Relaxed structures: P63/mmc Os(10-11) on Pnma Ni2Si(100)

6 cells of Os(10-11) on 3 of Ni2Si(100), with [1-210] along [011]; the film is strained by −0.2% and −3.4% in the plane and +1.2% along its normal. The learned potential PET-MAD placed the film on the substrate, for up to three pairs of terminations. DFT then relaxed up to 6 Å on each side of the interface, with the rest of the substrate held and the rest of the film rigid, and the same atoms of each slab alone.

The interface (Ni60Os72Si30), relaxed in r2SCAN+rVV10:
162
Lattice="3.698 6.9961 0 -7.396 6.9961 0 0 0 38.4" pbc="T T F"
Si -2.773 2.733 7.544
Si 0.924 2.733 7.544
Ni -6.472 7.453 7.46
Ni -2.774 7.453 7.46
Ni 0.924 7.453 7.46
Si -2.773 9.729 7.544
Si -4.623 6.284 7.924
Si -0.925 6.284 7.924
Si 2.773 6.284 7.924
Ni -0.925 3.982 8.054
Ni -4.623 10.978 8.054
Ni -0.925 10.978 8.054
Ni -0.925 1.614 8.616
Ni -4.623 8.61 8.616
Ni -0.925 8.61 8.616
Ni -2.773 5.438 9.017
Ni 0.925 5.438 9.017
Ni -2.773 12.434 9.017
Ni -2.773 3.05 9.816
Ni 0.925 3.05 9.816
Si -6.47 7.743 9.777
Si -2.772 7.743 9.777
Si 0.926 7.743 9.777
Ni -2.773 10.046 9.816
Si -0.923 4.261 10.324
Si -4.621 11.257 10.324
Si -0.923 11.257 10.324
Ni -4.622 6.555 10.402
Ni -0.924 6.555 10.402
Ni 2.774 6.555 10.402
Ni -0.925 1.965 11.11
Ni -4.623 8.961 11.11
Ni -0.925 8.961 11.11
Ni -2.774 4.97 11.514
Ni 0.924 4.97 11.514
Ni -2.774 11.966 11.514
Ni -6.472 7.411 12.087
Ni -2.774 7.411 12.087
Ni 0.924 7.411 12.087
Si -2.773 2.7 12.293
Si 0.924 2.699 12.293
Si -2.773 9.696 12.293
Si -4.622 6.198 12.697
Si -0.924 6.198 12.697
Si 2.773 6.198 12.697
Ni -0.925 3.917 12.883
Ni -4.622 10.913 12.883
Ni -0.924 10.913 12.883
Ni -4.65 8.424 13.496
Ni -0.946 1.425 13.575
Ni -0.868 8.424 13.584
Ni -2.778 12.546 13.89
Ni -2.75 5.496 13.991
Ni 0.921 5.573 13.971
Ni -2.739 3.034 14.531
Ni 0.871 3.047 14.516
Si -2.777 7.749 14.593
Ni -2.728 10.049 14.576
Si -6.483 7.793 14.774
Si 0.943 7.809 14.905
Si -0.957 4.239 15.179
Si -4.708 11.237 15.171
Si -0.843 11.216 15.2
Ni -4.63 6.508 15.304
Ni 2.792 6.566 15.329
Ni -0.909 6.557 15.405
Ni -4.658 8.977 15.857
Ni -0.956 2.108 16.2
Ni -2.794 11.989 16.192
Ni -0.613 9.127 16.28
Ni 0.788 4.843 16.396
Ni -2.709 4.821 16.552
Ni -2.773 7.43 16.739
Ni -6.418 7.491 16.983
Si -2.76 9.75 16.997
Ni 1.029 7.259 17.064
Si -4.786 6.031 17.578
Si 3.019 5.964 17.578
Ni -4.738 10.733 17.559
Si -0.916 6.247 17.745
Si 1.062 9.299 18.066
Ni -0.926 3.87 18.224
Si 0.897 2.521 18.266
Ni -4.406 8.343 18.276
Ni -4.109 3.922 18.494
Ni -2.648 11.543 18.476
Ni -0.807 0.926 18.577
Ni -1.746 8.625 18.637
Ni 1.158 5.396 18.69
Ni -2.975 6.213 18.76
Os -6.138 7.961 20.24
Os -4.92 10.296 20.196
Os -2.421 4.438 20.328
Os -1.141 6.794 20.298
Os 0.027 9.132 20.31
Os -3.763 12.671 20.26
Os -4.796 5.688 20.497
Os -1.059 2.252 20.62
Os 1.423 6.921 20.638
Os -3.504 8.045 20.559
Os -2.282 10.366 20.597
Os 0.157 4.527 20.658
Os -0.34 0.346 22.337
Os 0.899 2.656 22.299
Os -4.059 3.844 22.311
Os 2.127 5 22.316
Os -2.809 6.153 22.292
Os -1.578 8.477 22.353
Os -5.112 7.405 22.625
Os -3.886 9.744 22.627
Os -2.664 12.087 22.628
Os -1.429 3.92 22.706
Os -0.188 6.243 22.677
Os 1.047 8.593 22.678
Os -4.441 5.545 24.431
Os 1.733 6.709 24.448
Os -3.215 7.883 24.428
Os -1.98 10.209 24.434
Os -0.731 2.042 24.454
Os 0.503 4.374 24.455
Os -3.054 3.295 24.774
Os -1.82 5.629 24.766
Os -6.741 6.789 24.764
Os -0.588 7.962 24.779
Os -5.509 9.118 24.756
Os -4.278 11.456 24.755
Os -1.114 3.748 26.52
Os 0.119 6.08 26.52
Os -4.812 7.246 26.52
Os 1.351 8.412 26.52
Os -3.579 9.579 26.52
Os -2.346 11.91 26.52
Os 0.275 1.502 26.865
Os 1.507 3.834 26.865
Os -3.423 5 26.865
Os 2.74 6.166 26.865
Os -2.191 7.332 26.865
Os -0.958 9.664 26.865
Os -2.725 3.119 28.663
Os -1.493 5.451 28.663
Os -6.423 6.617 28.663
Os -0.26 7.783 28.663
Os -5.191 8.949 28.663
Os -3.958 11.281 28.663
Os -0.116 3.214 28.961
Os 1.116 5.546 28.961
Os -3.814 6.712 28.961
Os 2.349 7.878 28.961
Os -2.582 9.044 28.961
Os -1.349 11.376 28.961
Os 0.632 1.302 30.693
Os 1.865 3.634 30.693
Os -3.066 4.8 30.693
Os 3.098 5.966 30.693
Os -1.833 7.133 30.693
Os -0.6 9.464 30.693
Os -1.698 2.575 30.968
Os -0.466 4.907 30.968
Os -5.396 6.073 30.968
Os 0.767 7.239 30.968
Os -4.164 8.405 30.968
Os -2.931 10.737 30.968

The strained slab of P63/mmc Os(10-11) alone (Os72), relaxed in r2SCAN+rVV10:
72
Lattice="3.698 6.9961 0 -7.396 6.9961 0 0 0 24" pbc="T T F"
Os -2.422 4.46 6.677
Os -1.19 6.792 6.677
Os -6.12 7.958 6.677
Os 0.043 9.124 6.677
Os -4.888 10.29 6.677
Os -3.655 12.622 6.677
Os -1.056 2.225 6.973
Os 0.177 4.557 6.973
Os -4.753 5.723 6.973
Os 1.41 6.889 6.973
Os -3.521 8.055 6.973
Os -2.288 10.387 6.973
Os -0.342 0.329 8.695
Os 0.891 2.661 8.695
Os -4.04 3.827 8.695
Os 2.124 4.993 8.695
Os -2.807 6.159 8.695
Os -1.575 8.491 8.695
Os -1.426 3.921 8.973
Os -0.193 6.253 8.973
Os -5.124 7.419 8.973
Os 1.039 8.585 8.973
Os -3.892 9.751 8.973
Os -2.659 12.083 8.973
Os -0.738 2.047 10.793
Os 0.495 4.379 10.793
Os -4.436 5.545 10.793
Os 1.727 6.711 10.793
Os -3.204 7.877 10.793
Os -1.971 10.209 10.793
Os -3.043 3.292 11.127
Os -1.811 5.624 11.127
Os -6.741 6.79 11.127
Os -0.578 7.956 11.127
Os -5.509 9.122 11.127
Os -4.276 11.454 11.127
Os -1.107 3.746 12.874
Os 0.125 6.078 12.874
Os -4.805 7.244 12.874
Os 1.358 8.41 12.874
Os -3.573 9.576 12.874
Os -2.34 11.908 12.874
Os 0.281 1.5 13.219
Os 1.514 3.831 13.219
Os -3.417 4.998 13.219
Os 2.746 6.164 13.219
Os -2.184 7.33 13.219
Os -0.952 9.662 13.219
Os -2.719 3.117 15.016
Os -1.486 5.449 15.016
Os -6.417 6.615 15.016
Os -0.254 7.781 15.016
Os -5.184 8.947 15.016
Os -3.951 11.279 15.016
Os -0.11 3.212 15.315
Os 1.123 5.544 15.315
Os -3.808 6.71 15.315
Os 2.356 7.876 15.315
Os -2.575 9.042 15.315
Os -1.342 11.374 15.315
Os 0.639 1.3 17.046
Os 1.871 3.632 17.046
Os -3.059 4.798 17.046
Os 3.104 5.964 17.046
Os -1.827 7.13 17.046
Os -0.594 9.462 17.046
Os -1.692 2.573 17.321
Os -0.459 4.905 17.321
Os -5.39 6.071 17.321
Os 0.773 7.237 17.321
Os -4.157 8.403 17.321
Os -2.925 10.735 17.321

The interface (Ni60Os72Si30), relaxed in r2SCAN+rVV10:
162
Lattice="3.698 6.9961 0 -7.396 6.9961 0 0 0 38.4" pbc="T T F"
Ni -0.922 1.722 7.404
Ni -4.62 8.718 7.404
Ni -0.922 8.718 7.404
Ni -2.772 4.984 7.689
Ni 0.926 4.984 7.689
Ni -2.772 11.98 7.689
Si -2.772 2.739 8.241
Si 0.926 2.739 8.241
Si -2.772 9.735 8.241
Si -4.62 6.193 8.335
Si -0.922 6.193 8.335
Si 2.776 6.193 8.335
Ni -6.47 7.433 8.453
Ni -2.772 7.432 8.453
Ni 0.926 7.432 8.453
Ni -0.922 3.917 8.944
Ni -4.62 10.914 8.944
Ni -0.922 10.914 8.944
Ni -0.923 1.501 9.721
Ni -4.621 8.497 9.721
Ni -0.923 8.497 9.721
Ni -2.771 5.511 10.046
Ni 0.927 5.511 10.046
Ni -2.771 12.507 10.046
Ni -2.772 3.04 10.607
Ni 0.925 3.04 10.607
Ni -2.773 10.037 10.607
Si -6.47 7.736 10.832
Si -2.772 7.736 10.832
Si 0.926 7.736 10.832
Si -0.923 4.264 11.213
Si -4.621 11.26 11.213
Si -0.923 11.26 11.213
Ni -4.621 6.542 11.466
Ni -0.923 6.542 11.466
Ni 2.775 6.542 11.466
Ni -0.926 2.028 12.089
Ni -4.624 9.024 12.089
Ni -0.926 9.024 12.089
Ni -2.773 4.943 12.475
Ni 0.925 4.943 12.475
Ni -2.774 11.939 12.475
Ni -6.471 7.415 13.105
Ni -2.774 7.415 13.105
Ni 0.924 7.415 13.105
Si -2.773 2.7 13.291
Si 0.924 2.699 13.291
Si -2.773 9.696 13.291
Si -4.625 6.19 13.723
Si -0.946 6.197 13.706
Si 2.804 6.193 13.704
Ni -0.932 3.909 13.888
Ni -4.612 10.91 13.909
Ni -0.93 10.897 13.94
Ni -0.965 1.419 14.506
Ni -4.531 8.424 14.528
Ni -0.948 8.43 14.539
Ni 0.956 5.566 14.829
Ni -2.819 5.459 14.915
Ni -2.771 12.474 14.954
Ni 0.953 3.119 15.502
Ni -2.754 3.005 15.582
Si -6.429 7.809 15.61
Ni -2.744 10.04 15.62
Si 0.952 7.7 15.896
Si -2.817 7.828 16.034
Si -0.906 4.287 16.143
Ni -1.031 6.539 16.133
Si -4.648 11.27 16.211
Ni -4.599 6.501 16.302
Ni 2.857 6.565 16.33
Si -0.887 11.199 16.266
Ni -0.76 2.077 16.921
Ni -4.667 9.022 16.989
Ni -0.772 8.809 17.075
Ni 0.88 5.423 17.181
Ni -2.787 5.161 17.468
Ni -2.818 11.868 17.482
Ni -6.356 7.322 17.764
Si -2.616 2.85 18.079
Si -0.596 6.653 18.343
Ni 1.393 7.65 18.266
Ni -0.76 4.176 18.445
Ni -2.647 7.627 18.428
Ni 2.054 3.97 18.529
Si -3.208 9.879 18.477
Si -4.563 6.18 18.645
Ni -0.952 10.699 18.618
Si 3.019 6.257 18.711
Si 0.53 2.169 18.837
Os -6.239 7.085 20.35
Os -0.091 8.261 20.291
Os -2.565 3.635 20.356
Os -1.361 5.87 20.399
Os -4.957 9.375 20.408
Os -3.723 11.683 20.377
Os 1.302 5.994 20.526
Os -1.182 1.343 20.611
Os 0.085 3.654 20.709
Os -3.634 7.143 20.736
Os -2.354 9.473 20.686
Os -4.845 4.855 20.767
Os 3.235 6.438 22.337
Os 0.785 1.763 22.397
Os 2.043 4.106 22.373
Os -1.648 7.599 22.419
Os -0.415 9.916 22.43
Os -2.92 5.284 22.466
Os -1.509 3.018 22.712
Os -0.277 5.356 22.737
Os 0.943 7.673 22.68
Os -5.221 6.517 22.798
Os -3.964 8.84 22.777
Os -2.726 11.171 22.773
Os -0.836 1.145 24.515
Os 0.405 3.476 24.525
Os -4.522 4.644 24.537
Os 1.637 5.814 24.521
Os -3.293 6.978 24.532
Os -2.054 9.306 24.544
Os -0.656 7.054 24.845
Os -4.372 10.56 24.845
Os -3.144 12.89 24.848
Os -1.891 4.72 24.854
Os -5.61 8.23 24.855
Os 0.566 9.385 24.854
Os -1.203 2.849 26.606
Os 0.029 5.181 26.606
Os -4.901 6.347 26.606
Os 1.262 7.513 26.606
Os -3.669 8.679 26.606
Os -2.436 11.011 26.606
Os 0.185 0.602 26.951
Os 1.418 2.934 26.951
Os -3.513 4.1 26.951
Os 2.651 5.266 26.951
Os -2.28 6.432 26.951
Os -1.047 8.764 26.951
Os -1.582 4.552 28.748
Os -0.35 6.884 28.748
Os -5.28 8.05 28.748
Os 0.883 9.216 28.748
Os -4.048 10.382 28.748
Os -2.815 12.714 28.748
Os -0.206 2.315 29.047
Os 1.027 4.647 29.047
Os -3.904 5.813 29.047
Os 2.26 6.979 29.047
Os -2.671 8.145 29.047
Os -1.438 10.477 29.047
Os -3.155 3.901 30.779
Os -1.922 6.233 30.779
Os -6.853 7.399 30.779
Os -0.69 8.565 30.779
Os -5.62 9.731 30.779
Os -4.388 12.063 30.779
Os -0.555 4.008 31.054
Os 0.677 6.34 31.054
Os -4.253 7.506 31.054
Os 1.91 8.672 31.054
Os -3.021 9.838 31.054
Os -1.788 12.17 31.054

The interface (Ni60Os72Si30), relaxed in r2SCAN+rVV10:
162
Lattice="3.698 6.9961 0 -7.396 6.9961 0 0 0 38.4" pbc="T T F"
Ni -2.773 4.843 7.376
Ni 0.925 4.842 7.376
Ni -2.773 11.839 7.376
Si -2.771 2.627 8.029
Si 0.927 2.627 8.029
Ni -6.47 7.342 7.995
Ni -2.772 7.342 7.995
Ni 0.927 7.342 7.995
Si -2.771 9.623 8.029
Si -4.62 6.073 8.08
Si -0.922 6.073 8.08
Si 2.776 6.073 8.08
Ni -0.923 3.864 8.686
Ni -4.621 10.86 8.686
Ni -0.923 10.86 8.686
Ni -0.923 1.465 9.153
Ni -4.621 8.461 9.153
Ni -0.923 8.461 9.153
Ni -2.771 5.466 9.677
Ni 0.927 5.466 9.677
Ni -2.771 12.462 9.677
Ni -2.773 3.023 10.319
Ni 0.925 3.023 10.319
Ni -2.773 10.019 10.319
Si -6.469 7.728 10.356
Si -2.771 7.728 10.356
Si 0.927 7.728 10.356
Si -0.923 4.254 10.919
Si -4.621 11.25 10.919
Si -0.923 11.25 10.919
Ni -4.621 6.543 11.005
Ni -0.923 6.543 11.005
Ni 2.775 6.543 11.005
Ni -0.926 1.973 11.65
Ni -4.624 8.969 11.65
Ni -0.926 8.969 11.65
Ni -2.774 4.97 12.092
Ni 0.924 4.97 12.092
Ni -2.774 11.966 12.092
Ni -6.471 7.415 12.671
Ni -2.774 7.415 12.671
Ni 0.924 7.415 12.671
Si -2.773 2.7 12.857
Si 0.924 2.699 12.857
Si -2.773 9.696 12.857
Si -4.622 6.198 13.261
Si -0.924 6.198 13.261
Si 2.773 6.198 13.261
Ni -0.925 3.917 13.447
Ni -4.622 10.913 13.447
Ni -0.924 10.913 13.447
Ni -0.967 8.431 14.043
Ni -0.827 1.428 14.14
Ni -4.674 8.382 14.11
Ni 0.927 5.529 14.55
Ni -2.801 5.589 14.539
Ni -2.749 12.704 14.549
Ni -2.782 10.183 15.026
Ni 0.963 3.047 15.091
Ni -2.764 3.111 15.126
Si 0.911 7.807 15.142
Si -2.796 7.873 15.382
Si -0.932 4.312 15.678
Si -6.426 7.819 15.754
Si -4.608 11.331 15.768
Si -0.955 11.361 15.754
Ni -0.981 6.564 15.901
Ni 2.761 6.609 15.947
Ni -4.566 6.603 16.108
Ni -4.512 9.132 16.435
Ni -1.017 9.113 16.362
Ni -0.803 2.151 16.6
Ni 0.855 4.735 17.021
Ni -2.813 12.144 16.975
Ni -2.69 5.011 17.058
Ni 0.849 7.252 17.259
Si -2.798 2.808 17.56
Ni -2.703 7.43 17.627
Si 0.946 2.645 18.04
Ni -0.994 10.889 18.14
Si 2.422 5.926 18.211
Ni -6.915 7.333 18.204
Ni -4.492 10.756 18.285
Si -4.802 6.077 18.354
Si -0.914 6.179 18.354
Ni -0.911 3.869 18.613
Ni -4.739 8.24 18.601
Ni -0.599 8.45 18.575
Si -2.717 9.5 18.683
Ni 2.026 8.448 18.876
Os 0.251 1.949 20.342
Os -3.468 5.33 20.259
Os 1.453 4.308 20.353
Os 2.744 6.615 20.448
Os -2.243 7.721 20.386
Os -0.97 10.033 20.48
Os -5.753 6.723 20.617
Os -3.305 11.34 20.638
Os -2.06 3.15 20.743
Os -0.87 5.492 20.691
Os 0.382 7.825 20.746
Os -4.514 9.068 20.767
Os -0.108 3.625 22.424
Os -5.044 4.811 22.387
Os 1.102 5.956 22.422
Os -3.835 7.116 22.4
Os -2.588 9.469 22.43
Os -1.341 1.289 22.469
Os -4.894 10.739 22.724
Os -2.422 4.863 22.78
Os -1.212 7.189 22.786
Os -6.115 8.382 22.76
Os 0.044 9.522 22.802
Os -3.643 13.044 22.778
Os -4.208 8.834 24.548
Os -2.974 11.168 24.539
Os -1.742 3.003 24.556
Os -0.518 5.335 24.555
Os -5.434 6.503 24.557
Os 0.723 7.664 24.553
Os -0.354 0.755 24.881
Os 0.89 3.083 24.863
Os -4.053 4.256 24.866
Os 2.118 5.418 24.87
Os -2.823 6.585 24.876
Os -1.59 8.916 24.874
Os -2.118 4.707 26.629
Os -0.886 7.039 26.629
Os -5.816 8.206 26.629
Os 0.347 9.372 26.629
Os -4.584 10.538 26.629
Os -3.351 12.87 26.629
Os -0.73 2.461 26.974
Os 0.503 4.793 26.974
Os -4.428 5.959 26.974
Os 1.736 7.125 26.974
Os -3.195 8.291 26.974
Os -1.962 10.623 26.974
Os -0.032 0.58 28.771
Os 1.201 2.912 28.771
Os -3.73 4.078 28.771
Os 2.433 5.244 28.771
Os -2.497 6.41 28.771
Os -1.264 8.742 28.771
Os -1.121 4.173 29.07
Os 0.112 6.505 29.07
Os -4.819 7.671 29.07
Os 1.345 8.837 29.07
Os -3.586 10.004 29.07
Os -2.353 12.335 29.07
Os -0.372 2.261 30.801
Os 0.861 4.593 30.801
Os -4.07 5.759 30.801
Os 2.093 6.926 30.801
Os -2.837 8.092 30.801
Os -1.605 10.424 30.801
Os -2.703 3.534 31.077
Os -1.47 5.866 31.077
Os -6.401 7.032 31.077
Os -0.238 8.198 31.077
Os -5.168 9.364 31.077
Os -3.936 11.696 31.077
